Relaxed structures: P61 In2Se3(10-10) on Fm-3m Li2S(111)

1 cell of In2Se3(10-10) on 10 of Li2S(111), with [1-210] along [1-21]; the film is strained by +3.6% and −3.8% in the plane and +0.7% along its normal. The learned potential PET-MAD placed the film on the substrate, for up to three pairs of terminations. DFT then relaxed up to 6 Å on each side of the interface, with the rest of the substrate held and the rest of the film rigid, and the same atoms of each slab alone.

The interface (48 In, 120 Li, 60 S and 72 Se atoms), relaxed in r2SCAN+rVV10:
300
Lattice="0 6.9318 0 -20.0104 0 0 0 0 57.6" pbc="T T F"
Li -20.007 0.002 6.886
Li -16.005 0.002 6.886
Li -12.003 0.002 6.886
Li -8.001 0.002 6.886
Li -3.998 0.002 6.886
Li -18.006 3.468 6.886
Li -14.004 3.468 6.886
Li -10.002 3.468 6.886
Li -5.999 3.468 6.886
Li -1.997 3.468 6.886
S -18.006 1.157 7.547
S -14.004 1.157 7.547
S -10.002 1.157 7.547
S -6 1.157 7.547
S -1.998 1.157 7.547
S -20.007 4.623 7.547
S -16.005 4.623 7.547
S -12.003 4.623 7.547
S -8.001 4.623 7.547
S -3.998 4.623 7.547
Li -20.006 2.313 8.392
Li -16.004 2.313 8.392
Li -12.002 2.313 8.392
Li -8 2.313 8.392
Li -3.998 2.313 8.392
Li -18.006 5.779 8.392
Li -14.003 5.779 8.392
Li -10.001 5.779 8.392
Li -5.999 5.779 8.392
Li -1.997 5.779 8.392
Li -18.008 1.155 10.003
Li -14.006 1.155 10.003
Li -10.004 1.155 10.003
Li -6.002 1.155 10.003
Li -2 1.155 10.003
Li -16.007 4.621 10.003
Li -12.005 4.621 10.003
Li -8.003 4.621 10.003
Li -4.001 4.621 10.003
Li 0.001 4.621 10.003
S -16.007 2.311 10.831
S -12.005 2.311 10.831
S -8.003 2.311 10.831
S -4.001 2.311 10.831
S 0.001 2.311 10.831
S -18.008 5.777 10.831
S -14.006 5.777 10.831
S -10.004 5.777 10.831
S -6.002 5.777 10.831
S -2 5.777 10.831
Li -16.008 0 11.631
Li -12.006 0 11.631
Li -8.004 0 11.631
Li -4.002 0 11.631
Li 0 0 11.631
Li -18.009 3.466 11.631
Li -14.007 3.466 11.631
Li -10.005 3.466 11.631
Li -6.003 3.466 11.631
Li -2.001 3.466 11.631
Li -16.008 2.311 13.265
Li -12.006 2.311 13.265
Li -8.004 2.311 13.265
Li -4.002 2.311 13.265
Li 0 2.311 13.265
Li -18.009 5.777 13.265
Li -14.007 5.777 13.265
Li -10.005 5.777 13.265
Li -6.003 5.777 13.265
Li -2.001 5.777 13.265
S -16.008 0 14.082
S -12.006 0 14.082
S -8.004 0 14.082
S -4.002 0 14.082
S 0 0 14.082
S -18.009 3.466 14.082
S -14.007 3.466 14.082
S -10.005 3.466 14.082
S -6.003 3.466 14.082
S -2.001 3.466 14.082
Li -18.009 1.155 14.899
Li -14.007 1.155 14.899
Li -10.005 1.155 14.899
Li -6.003 1.155 14.899
Li -2.001 1.155 14.899
Li -16.008 4.621 14.899
Li -12.006 4.621 14.899
Li -8.004 4.621 14.899
Li -4.002 4.621 14.899
Li 0 4.621 14.899
Li -16.008 0 16.533
Li -12.006 0 16.533
Li -8.004 0 16.533
Li -4.002 0 16.533
Li 0 0 16.533
Li -18.009 3.466 16.533
Li -14.007 3.466 16.533
Li -10.005 3.466 16.533
Li -6.003 3.466 16.533
Li -2.001 3.466 16.533
S -18.009 1.155 17.349
S -14.007 1.155 17.349
S -10.005 1.155 17.349
S -6.003 1.155 17.349
S -2.001 1.155 17.349
S -16.008 4.621 17.349
S -12.006 4.621 17.349
S -8.004 4.621 17.349
S -4.002 4.621 17.349
S 0 4.621 17.349
Li -16.008 2.311 18.166
Li -12.006 2.311 18.166
Li -8.004 2.311 18.166
Li -4.002 2.311 18.166
Li 0 2.311 18.166
Li -18.009 5.777 18.166
Li -14.007 5.777 18.166
Li -10.005 5.777 18.166
Li -6.003 5.777 18.166
Li -2.001 5.777 18.166
Li -18.009 1.155 19.8
Li -14.007 1.155 19.8
Li -10.005 1.155 19.8
Li -6.003 1.155 19.8
Li -2.001 1.155 19.8
Li -16.008 4.621 19.8
Li -12.006 4.621 19.8
Li -8.004 4.621 19.8
Li -4.002 4.621 19.8
Li 0 4.621 19.8
S -3.994 2.317 20.53
S -6.034 5.782 20.541
S -16.035 2.317 20.605
S -8.048 2.318 20.63
S -13.991 5.796 20.59
S -1.978 5.78 20.58
S -19.977 2.301 20.673
S -11.969 2.291 20.671
S -18.004 5.75 20.666
S -10.046 5.763 20.719
Li -4.003 0.011 21.342
Li -18.024 3.468 21.295
Li -14.007 3.455 21.331
Li -9.989 3.474 21.348
Li -16.029 0.001 21.434
Li -5.978 3.468 21.365
Li -2.014 3.481 21.428
Li -12.023 6.926 21.426
Li -7.999 6.925 21.46
Li -0.008 6.9 21.513
Li -3.992 2.309 22.966
Li -14.052 5.781 23.005
Li -5.94 5.774 22.955
Li -16.045 2.337 23.075
Li -7.895 2.279 23.102
Li -2.058 5.78 23.051
Li -0.15 2.216 23.172
Li -11.984 2.296 23.181
Li -18.015 5.754 23.22
Li -9.98 5.788 23.284
S -14.015 3.445 23.632
S -4.045 0.012 23.682
S -5.933 3.45 23.713
S -15.993 0.013 23.818
S -2.062 3.453 23.814
S -7.972 0.009 23.856
S -0.028 6.889 23.991
S -12.143 0.032 24.208
S -17.823 3.491 24.482
S -10.016 3.535 24.49
Li -14.191 1.29 24.571
Li -7.664 4.68 24.641
Li -5.919 1.168 24.671
Li -17.983 1.001 24.846
Li -2.206 1.181 24.812
Li -12.258 4.457 24.799
Li -0.267 4.567 24.837
Li -15.682 4.747 24.825
Li -4.016 4.694 24.767
Li -9.756 1.052 25.067
Se -13.813 4.553 26.823
In -12.438 6.709 26.884
Se -3.045 6.7 26.869
In -17.936 4.003 27.009
In -9.544 4.36 26.966
Se -6.998 4.366 27.04
Se -17.875 6.722 27.1
Se -0.44 3.795 27.302
Se -9.982 6.885 27.357
In -0.598 6.326 27.628
Se -6.493 0.587 28.72
Se -13.824 0.828 28.865
Se -10.647 3.011 28.902
In -16.503 0.862 29.039
Se -3.779 3.333 28.967
Se -16.609 3.415 29.131
In -13.409 3.395 29.088
In -3.677 0.691 29.171
In -6.415 3.127 29.174
Se -0.711 1.049 29.587
Se -9.843 0.068 30.866
Se -0.328 4.091 31.076
In -10.261 4.454 31.066
In -6.943 6.541 31.075
In -2.976 4.285 31.241
Se -13.206 4.787 31.248
Se -16.941 6.431 31.226
In -19.582 6.55 31.328
Se -7.413 4.009 31.359
Se -4.045 6.59 31.529
Se -13.969 0.907 33.106
Se -3.101 2.677 33.249
In -9.668 0.91 33.282
Se -7.031 1.097 33.265
In -13.006 3.26 33.342
Se -17.3 3.445 33.316
In -16.906 0.892 33.521
In -0.248 3.027 33.482
Se -10.36 3.403 33.503
Se -19.776 0.499 33.711
Se -6.467 4.098 34.965
Se -10.659 6.493 35.224
Se -3.691 6.724 35.171
In -6.332 6.637 35.346
In -3.608 4.1 35.352
In -16.341 4.327 35.515
In -13.597 6.841 35.479
Se -0.652 4.441 35.624
Se -13.691 4.219 35.666
Se -16.479 6.863 35.894
Se -9.806 3.523 37.131
Se -0.336 0.614 37.335
In -6.939 3.126 37.327
In -10.272 0.991 37.357
Se -7.326 0.575 37.539
In -2.984 0.77 37.487
Se -13.147 1.351 37.58
Se -17.006 2.911 37.59
In -19.651 3.108 37.565
Se -3.994 3.106 37.723
Se -13.969 4.373 39.386
Se -7.031 4.563 39.544
Se -3.101 6.143 39.529
In -9.668 4.376 39.562
In -13.006 6.726 39.622
Se -17.3 6.91 39.596
In -16.906 4.358 39.801
In -0.248 6.493 39.762
Se -10.36 6.869 39.783
Se -19.776 3.965 39.991
Se -6.467 0.632 41.245
Se -10.659 3.027 41.504
Se -3.691 3.258 41.451
In -3.608 0.634 41.632
In -6.332 3.171 41.626
In -16.341 0.862 41.795
In -13.597 3.375 41.759
Se -13.691 0.753 41.946
Se -0.652 0.975 41.904
Se -16.479 3.397 42.174
Se -9.806 0.057 43.411
Se -0.336 4.08 43.615
In -10.272 4.457 43.637
In -6.939 6.592 43.607
Se -7.326 4.041 43.819
In -2.984 4.236 43.767
In -19.651 6.574 43.845
Se -13.147 4.816 43.86
Se -17.006 6.377 43.87
Se -3.994 6.572 44.003
Se -13.991 0.94 45.739
In -9.672 0.919 45.825
Se -7.008 1.039 45.825
Se -3.053 2.619 45.766
Se -17.369 3.484 45.949
In -0.204 3.023 46.027
In -13.055 3.315 45.952
In -16.858 0.931 46.077
Se -10.381 3.422 46.072
Se -19.769 0.478 46.289
Se -6.348 3.933 47.259
Se -3.631 6.689 47.582
In -6.332 6.433 47.806
Se -10.541 6.587 47.83
In -3.591 4.067 47.854
In -13.72 0.021 48.189
In -16.433 4.329 48.221
Se -13.758 4.304 48.247
Se -0.724 4.265 48.276
Se -16.529 6.922 48.478
In -10.644 1.59 49.542
In -6.94 2.756 49.528
In -2.919 1 49.703
In -19.493 2.571 49.756
Se -7.013 0.249 50.093
Se -13.031 1.25 50.323
Se -4.194 3.16 50.272
Se -9.267 3.588 50.258
Se -17.172 3.182 50.406
Se -0.681 0.561 50.749

The strained slab of P61 In2Se3(10-10) alone (48 In and 72 Se atoms), relaxed in r2SCAN+rVV10:
120
Lattice="0 6.9318 0 -20.0104 0 0 0 0 38.4" pbc="T T F"
Se -10.722 6.903 6.99
Se -7.18 4.329 7.376
Se -3.013 6.24 7.447
Se -19.269 3.92 7.463
Se -14.217 4.287 7.471
Se -16.993 0.285 7.631
In -9.511 4.92 8.001
In -12.965 6.466 8.034
In -16.95 4.721 8.23
In -0.626 5.897 8.224
Se -6.557 0.567 9.285
Se -10.747 3.226 9.485
In -6.441 3.166 9.547
Se -3.763 3.179 9.51
In -3.757 0.525 9.558
Se -0.48 0.903 9.912
In -16.383 1.041 9.938
In -13.62 3.4 9.898
Se -13.666 0.779 10.152
Se -16.378 3.535 10.5
Se -9.79 0.079 11.47
Se -0.357 4.069 11.682
In -10.229 4.465 11.737
In -6.865 6.558 11.691
Se -7.37 4.002 11.822
In -3.032 4.182 11.8
Se -16.987 6.435 11.944
In -19.65 6.572 11.933
Se -13.097 4.861 11.976
Se -3.983 6.557 12.014
Se -13.979 0.902 13.745
In -9.677 0.905 13.92
Se -7.04 1.092 13.903
Se -3.11 2.672 13.888
In -13.015 3.256 13.98
Se -17.31 3.44 13.954
In -0.257 3.022 14.121
Se -10.369 3.398 14.141
In -16.916 0.887 14.16
Se -19.786 0.495 14.35
Se -6.477 4.093 15.604
Se -3.7 6.719 15.81
Se -10.669 6.488 15.862
In -3.617 4.095 15.991
In -6.342 6.633 15.985
In -13.607 6.836 16.118
In -16.351 4.323 16.154
Se -13.701 4.214 16.305
Se -0.662 4.436 16.262
Se -16.489 6.858 16.533
Se -9.815 3.518 17.77
Se -0.345 0.609 17.974
In -10.281 0.986 17.995
In -6.948 3.121 17.965
In -2.993 0.765 18.126
Se -7.335 0.571 18.177
Se -13.157 1.346 18.219
Se -17.015 2.907 18.229
In -19.661 3.103 18.204
Se -4.003 3.102 18.362
Se -13.979 4.368 20.025
In -9.677 4.371 20.2
Se -7.04 4.558 20.183
Se -3.11 6.138 20.168
Se -17.31 6.906 20.234
In -13.015 6.721 20.26
In -16.916 4.353 20.44
In -0.257 6.488 20.401
Se -10.369 6.864 20.421
Se -19.786 3.96 20.63
Se -6.477 0.628 21.884
Se -10.669 3.022 22.142
Se -3.7 3.253 22.09
In -3.617 0.629 22.271
In -6.342 3.167 22.265
In -16.351 0.857 22.434
In -13.607 3.37 22.398
Se -0.662 0.97 22.542
Se -13.701 0.749 22.585
Se -16.489 3.392 22.813
Se -9.815 0.052 24.05
In -6.948 6.587 24.245
Se -0.345 4.075 24.254
In -10.281 4.452 24.276
In -2.993 4.231 24.406
Se -7.335 4.036 24.457
Se -13.157 4.812 24.499
Se -17.015 6.372 24.509
In -19.661 6.569 24.484
Se -4.003 6.567 24.642
Se -14 0.935 26.377
Se -3.063 2.615 26.405
In -9.681 0.914 26.464
Se -7.018 1.034 26.464
In -13.064 3.31 26.59
Se -17.379 3.479 26.588
In -16.867 0.926 26.716
In -0.214 3.018 26.666
Se -10.39 3.417 26.711
Se -19.778 0.473 26.928
Se -6.357 3.928 27.898
Se -3.64 6.684 28.221
In -6.341 6.428 28.444
In -3.6 4.062 28.493
Se -10.55 6.583 28.469
In -13.729 0.016 28.828
In -16.443 4.324 28.86
Se -13.767 4.299 28.886
Se -0.734 4.26 28.915
Se -16.538 6.917 29.117
In -10.653 1.585 30.181
In -6.949 2.751 30.167
In -2.929 0.996 30.342
In -19.503 2.566 30.395
Se -7.023 0.244 30.732
Se -4.203 3.155 30.91
Se -9.277 3.583 30.896
Se -13.041 1.245 30.961
Se -17.181 3.177 31.044
Se -0.69 0.556 31.388

The interface (48 In, 120 Li, 60 S and 72 Se atoms), relaxed in r2SCAN+rVV10:
300
Lattice="0 6.9318 0 -20.0104 0 0 0 0 60.48" pbc="T T F"
Li -20.007 0.002 7.564
Li -16.005 0.002 7.564
Li -12.003 0.002 7.564
Li -8.001 0.002 7.564
Li -3.998 0.002 7.564
Li -18.006 3.468 7.564
Li -14.004 3.468 7.564
Li -10.002 3.468 7.564
Li -5.999 3.468 7.564
Li -1.997 3.468 7.564
S -18.006 1.157 8.224
S -14.004 1.157 8.224
S -10.002 1.157 8.224
S -6 1.157 8.224
S -1.998 1.157 8.224
S -20.007 4.623 8.224
S -16.005 4.623 8.224
S -12.003 4.623 8.224
S -8.001 4.623 8.224
S -3.998 4.623 8.224
Li -20.006 2.313 9.069
Li -16.004 2.313 9.069
Li -12.002 2.313 9.069
Li -8 2.313 9.069
Li -3.998 2.313 9.069
Li -18.006 5.779 9.069
Li -14.003 5.779 9.069
Li -10.001 5.779 9.069
Li -5.999 5.779 9.069
Li -1.997 5.779 9.069
Li -18.008 1.155 10.681
Li -14.006 1.155 10.681
Li -10.004 1.155 10.681
Li -6.002 1.155 10.681
Li -2 1.155 10.681
Li -16.007 4.621 10.681
Li -12.005 4.621 10.681
Li -8.003 4.621 10.681
Li -4.001 4.621 10.681
Li 0.001 4.621 10.681
S -16.007 2.311 11.509
S -12.005 2.311 11.509
S -8.003 2.311 11.509
S -4.001 2.311 11.509
S 0.001 2.311 11.509
S -18.008 5.777 11.509
S -14.006 5.777 11.509
S -10.004 5.777 11.509
S -6.002 5.777 11.509
S -2 5.777 11.509
Li -16.008 0 12.309
Li -12.006 0 12.309
Li -8.004 0 12.309
Li -4.002 0 12.309
Li 0 0 12.309
Li -18.009 3.466 12.309
Li -14.007 3.466 12.309
Li -10.005 3.466 12.309
Li -6.003 3.466 12.309
Li -2.001 3.466 12.309
Li -16.008 2.311 13.943
Li -12.006 2.311 13.943
Li -8.004 2.311 13.943
Li -4.002 2.311 13.943
Li 0 2.311 13.943
Li -18.009 5.777 13.943
Li -14.007 5.777 13.943
Li -10.005 5.777 13.943
Li -6.003 5.777 13.943
Li -2.001 5.777 13.943
S -16.008 0 14.759
S -12.006 0 14.759
S -8.004 0 14.759
S -4.002 0 14.759
S 0 0 14.759
S -18.009 3.466 14.759
S -14.007 3.466 14.759
S -10.005 3.466 14.759
S -6.003 3.466 14.759
S -2.001 3.466 14.759
Li -18.009 1.155 15.576
Li -14.007 1.155 15.576
Li -10.005 1.155 15.576
Li -6.003 1.155 15.576
Li -2.001 1.155 15.576
Li -16.008 4.621 15.576
Li -12.006 4.621 15.576
Li -8.004 4.621 15.576
Li -4.002 4.621 15.576
Li 0 4.621 15.576
Li -16.008 0 17.21
Li -12.006 0 17.21
Li -8.004 0 17.21
Li -4.002 0 17.21
Li 0 0 17.21
Li -18.009 3.466 17.21
Li -14.007 3.466 17.21
Li -10.005 3.466 17.21
Li -6.003 3.466 17.21
Li -2.001 3.466 17.21
S -18.009 1.155 18.027
S -14.007 1.155 18.027
S -10.005 1.155 18.027
S -6.003 1.155 18.027
S -2.001 1.155 18.027
S -16.008 4.621 18.027
S -12.006 4.621 18.027
S -8.004 4.621 18.027
S -4.002 4.621 18.027
S 0 4.621 18.027
Li -16.008 2.311 18.844
Li -12.006 2.311 18.844
Li -8.004 2.311 18.844
Li -4.002 2.311 18.844
Li 0 2.311 18.844
Li -18.009 5.777 18.844
Li -14.007 5.777 18.844
Li -10.005 5.777 18.844
Li -6.003 5.777 18.844
Li -2.001 5.777 18.844
Li -18.009 1.155 20.478
Li -14.007 1.155 20.478
Li -10.005 1.155 20.478
Li -6.003 1.155 20.478
Li -2.001 1.155 20.478
Li -16.008 4.621 20.478
Li -12.006 4.621 20.478
Li -8.004 4.621 20.478
Li -4.002 4.621 20.478
Li 0 4.621 20.478
S -20.005 2.311 21.297
S -16.015 2.307 21.283
S -12.01 2.284 21.329
S -8.012 2.312 21.262
S -3.99 2.304 21.272
S -18.003 5.777 21.303
S -13.998 5.787 21.326
S -10.032 5.771 21.335
S -6.001 5.784 21.256
S -1.997 5.778 21.297
Li -12.011 6.909 22
Li -16.051 0.005 22.129
Li -7.96 0.007 22.084
Li -3.987 0.008 22.136
Li -0.019 0.009 22.147
Li -9.977 3.427 22.111
Li -18.051 3.479 22.132
Li -14.044 3.453 22.086
Li -5.959 3.48 22.064
Li -2.001 3.476 22.14
Li -16.138 2.324 23.698
Li -12.018 2.34 23.738
Li -7.882 2.319 23.683
Li -3.972 2.294 23.736
Li -9.795 5.648 23.747
Li -5.941 5.787 23.707
Li -0.035 2.31 23.771
Li -14.146 5.745 23.758
Li -18.084 5.777 23.77
Li -2.007 5.787 23.775
S -14.079 3.475 24.487
S -5.93 3.478 24.451
S -7.925 6.903 24.485
S -4.001 0.01 24.615
S -0.021 0.004 24.617
S -9.956 3.414 24.566
S -18.044 3.466 24.618
S -1.998 3.468 24.599
S -16.072 6.926 24.62
S -12.135 6.891 24.86
Li -9.776 1.137 25.228
Li -14.251 1.28 25.207
Li -12.027 4.424 25.294
Li -16.085 4.597 25.318
Li -3.982 4.625 25.315
Li -18.091 1.164 25.409
Li -5.986 1.209 25.434
Li -2.021 1.169 25.402
Li -0.046 4.63 25.405
Li -7.799 4.592 25.47
In -12.19 0.287 27.334
Se -12.044 2.945 27.427
Se -7.122 2.985 27.643
Se -9.646 0.058 27.682
In -9.518 2.638 28.417
Se -15.773 3.23 29.237
Se -18.909 6.185 29.177
Se -13.785 6.463 29.203
Se -2.993 3.41 29.32
Se -6.197 6.225 29.543
In -5.518 3.631 29.613
In -13.091 3.936 29.597
In -16.473 5.715 29.633
In -8.742 6.059 29.976
Se -10.291 4.09 30.396
Se -19.799 2.572 31.458
In -18.962 0.135 31.627
Se -3.082 0.003 31.668
In -15.656 2.343 31.709
Se -13.012 2.304 31.651
Se -9.008 0.892 31.763
In -2.816 2.663 31.781
In -5.822 0.361 31.927
Se -16.291 6.796 32.03
Se -5.71 2.929 32.111
Se -12.348 6.233 33.332
Se -9.572 3.608 33.538
Se -16.54 3.839 33.591
In -12.213 3.694 33.713
In -9.489 6.232 33.719
In -19.478 3.491 33.846
In -2.212 6.004 33.883
Se -6.533 5.891 33.991
Se -19.572 6.113 34.034
Se -2.35 3.469 34.262
Se -15.687 6.809 35.498
In -12.82 0.274 35.694
In -16.153 2.409 35.724
Se -6.216 2.786 35.703
In -5.522 0.292 35.932
Se -19.028 2.049 35.947
In -8.865 2.63 35.854
Se -13.206 2.825 35.906
Se -2.876 0.489 35.957
Se -9.874 0.294 36.09
Se -19.85 5.959 37.754
Se -8.982 4.189 37.897
Se -12.912 5.769 37.912
In -15.549 5.956 37.929
Se -3.171 3.421 37.963
In -18.886 3.606 37.989
Se -16.241 3.463 38.15
In -6.129 3.839 38.129
In -2.776 5.974 38.168
Se -5.647 6.367 38.358
Se -12.348 2.768 39.612
Se -9.572 0.142 39.818
Se -16.54 0.373 39.871
In -12.213 0.229 39.993
In -9.489 2.766 39.999
In -19.478 0.025 40.126
In -2.212 2.538 40.163
Se -6.533 2.425 40.271
Se -19.572 2.647 40.314
Se -2.35 0.003 40.542
Se -15.687 3.343 41.778
In -12.82 3.74 41.974
In -16.153 5.875 42.004
Se -6.216 6.252 41.983
In -8.865 6.096 42.134
In -5.522 3.758 42.212
Se -2.876 3.954 42.237
Se -19.028 5.515 42.227
Se -13.206 6.29 42.186
Se -9.874 3.76 42.37
Se -19.85 2.493 44.034
Se -8.982 0.723 44.177
Se -12.912 2.303 44.192
In -15.549 2.49 44.209
Se -3.171 6.887 44.243
In -18.886 0.14 44.269
In -6.129 0.373 44.409
In -2.776 2.508 44.448
Se -16.241 6.929 44.43
Se -5.647 2.901 44.638
Se -12.348 6.233 45.892
Se -9.572 3.608 46.098
Se -16.54 3.839 46.151
In -12.213 3.694 46.273
In -9.489 6.232 46.279
In -19.478 3.491 46.406
In -2.212 6.004 46.443
Se -6.533 5.891 46.551
Se -19.572 6.113 46.594
Se -2.35 3.469 46.822
Se -6.289 2.901 48.114
Se -15.768 6.798 48.11
In -15.807 2.433 48.205
In -12.902 0.088 48.334
In -5.589 0.436 48.435
Se -19.097 1.939 48.41
In -8.992 2.598 48.441
Se -2.938 0.455 48.536
Se -13.081 2.742 48.466
Se -9.757 0.181 48.675
Se -0.058 5.756 49.922
In -18.697 3.615 50.252
In -6.734 4.211 50.34
Se -16.159 3.465 50.59
In -2.851 5.745 50.616
In -15.461 6.061 50.62
Se -12.916 6.158 50.731
Se -3.724 3.304 50.832
Se -9.143 3.742 50.753
Se -5.65 6.465 50.895
In -19.218 0.017 52.047
In -1.938 2.165 52.094
Se -19.523 2.661 52.602
Se -16.831 6.687 52.755
Se -1.978 6.695 52.954

The strained slab of P61 In2Se3(10-10) alone (48 In and 72 Se atoms), relaxed in r2SCAN+rVV10:
120
Lattice="0 6.9318 0 -20.0104 0 0 0 0 40.32" pbc="T T F"
Se -12.595 2.827 7.205
Se -6.428 2.704 7.644
Se -9.594 0.093 7.729
In -12.052 0.613 8.222
In -8.689 2.419 8.566
Se -15.972 3.179 9.462
In -13.295 3.732 9.493
Se -19.026 6.087 9.479
Se -13.723 6.286 9.627
In -5.248 3.628 9.748
Se -2.721 3.653 9.655
Se -6.17 6.143 9.711
In -16.604 5.644 9.948
Se -10.112 3.782 10.119
In -8.715 5.903 10.056
Se -19.761 2.586 11.633
Se -12.985 2.347 11.73
Se -3.03 0.005 11.817
In -18.983 0.156 11.848
Se -9.182 0.75 11.794
In -15.626 2.329 11.913
In -2.743 2.649 11.984
In -5.739 0.292 12.074
Se -5.718 2.859 12.197
Se -16.304 6.804 12.274
Se -12.358 6.226 13.5
Se -9.582 3.6 13.706
Se -16.55 3.831 13.758
In -12.223 3.687 13.881
In -9.499 6.225 13.887
In -19.488 3.484 14.014
In -2.222 5.997 14.05
Se -6.543 5.884 14.159
Se -19.582 6.105 14.201
Se -2.36 3.462 14.429
Se -15.697 6.802 15.666
In -12.83 0.267 15.862
In -16.163 2.402 15.892
Se -6.227 2.779 15.87
In -8.875 2.623 16.022
In -5.532 0.285 16.1
Se -2.886 0.481 16.125
Se -19.038 2.042 16.115
Se -13.217 2.817 16.074
Se -9.885 0.286 16.258
Se -19.86 5.952 17.921
Se -3.181 3.414 18.131
Se -8.992 4.182 18.064
Se -12.922 5.762 18.079
In -15.559 5.949 18.097
In -18.897 3.598 18.157
Se -16.251 3.456 18.318
In -6.139 3.832 18.297
In -2.787 5.967 18.336
Se -5.657 6.359 18.526
Se -12.358 2.76 19.78
Se -9.582 0.135 19.986
Se -16.55 0.365 20.038
In -12.223 0.221 20.161
In -9.499 2.759 20.167
In -19.488 0.018 20.294
In -2.222 2.531 20.33
Se -6.543 2.418 20.439
Se -19.582 2.639 20.481
Se -2.36 6.928 20.709
Se -15.697 3.336 21.946
In -12.83 3.733 22.142
In -16.163 5.868 22.172
Se -6.227 6.245 22.15
In -8.875 6.089 22.302
In -5.532 3.75 22.38
Se -2.886 3.947 22.405
Se -19.038 5.508 22.395
Se -13.217 6.283 22.354
Se -9.885 3.752 22.538
Se -19.86 2.486 24.201
Se -8.992 0.716 24.344
In -18.897 0.133 24.436
Se -12.922 2.296 24.36
In -15.559 2.483 24.377
Se -3.181 6.88 24.411
In -6.139 0.366 24.577
In -2.787 2.501 24.616
Se -16.251 6.922 24.598
Se -5.657 2.893 24.806
Se -12.358 6.226 26.06
Se -9.582 3.6 26.266
Se -16.55 3.831 26.319
In -12.223 3.687 26.441
In -9.499 6.225 26.447
In -19.488 3.484 26.574
In -2.222 5.997 26.61
Se -6.543 5.884 26.719
Se -19.582 6.105 26.761
Se -2.36 3.462 26.989
Se -6.299 2.893 28.281
Se -15.779 6.791 28.277
In -15.817 2.426 28.373
In -12.913 0.081 28.502
In -5.599 0.429 28.603
Se -19.108 1.932 28.577
In -9.002 2.591 28.609
Se -13.091 2.735 28.634
Se -2.948 0.448 28.704
Se -9.767 0.174 28.843
Se -0.068 5.748 30.09
In -18.707 3.608 30.42
In -6.745 4.203 30.507
Se -16.169 3.458 30.758
In -2.861 5.738 30.783
In -15.472 6.054 30.787
Se -9.153 3.735 30.921
Se -12.927 6.151 30.898
Se -3.735 3.296 31
Se -5.66 6.458 31.063
In -19.228 0.01 32.215
In -1.949 2.158 32.261
Se -19.534 2.654 32.77
Se -16.842 6.68 32.923
Se -1.989 6.688 33.121
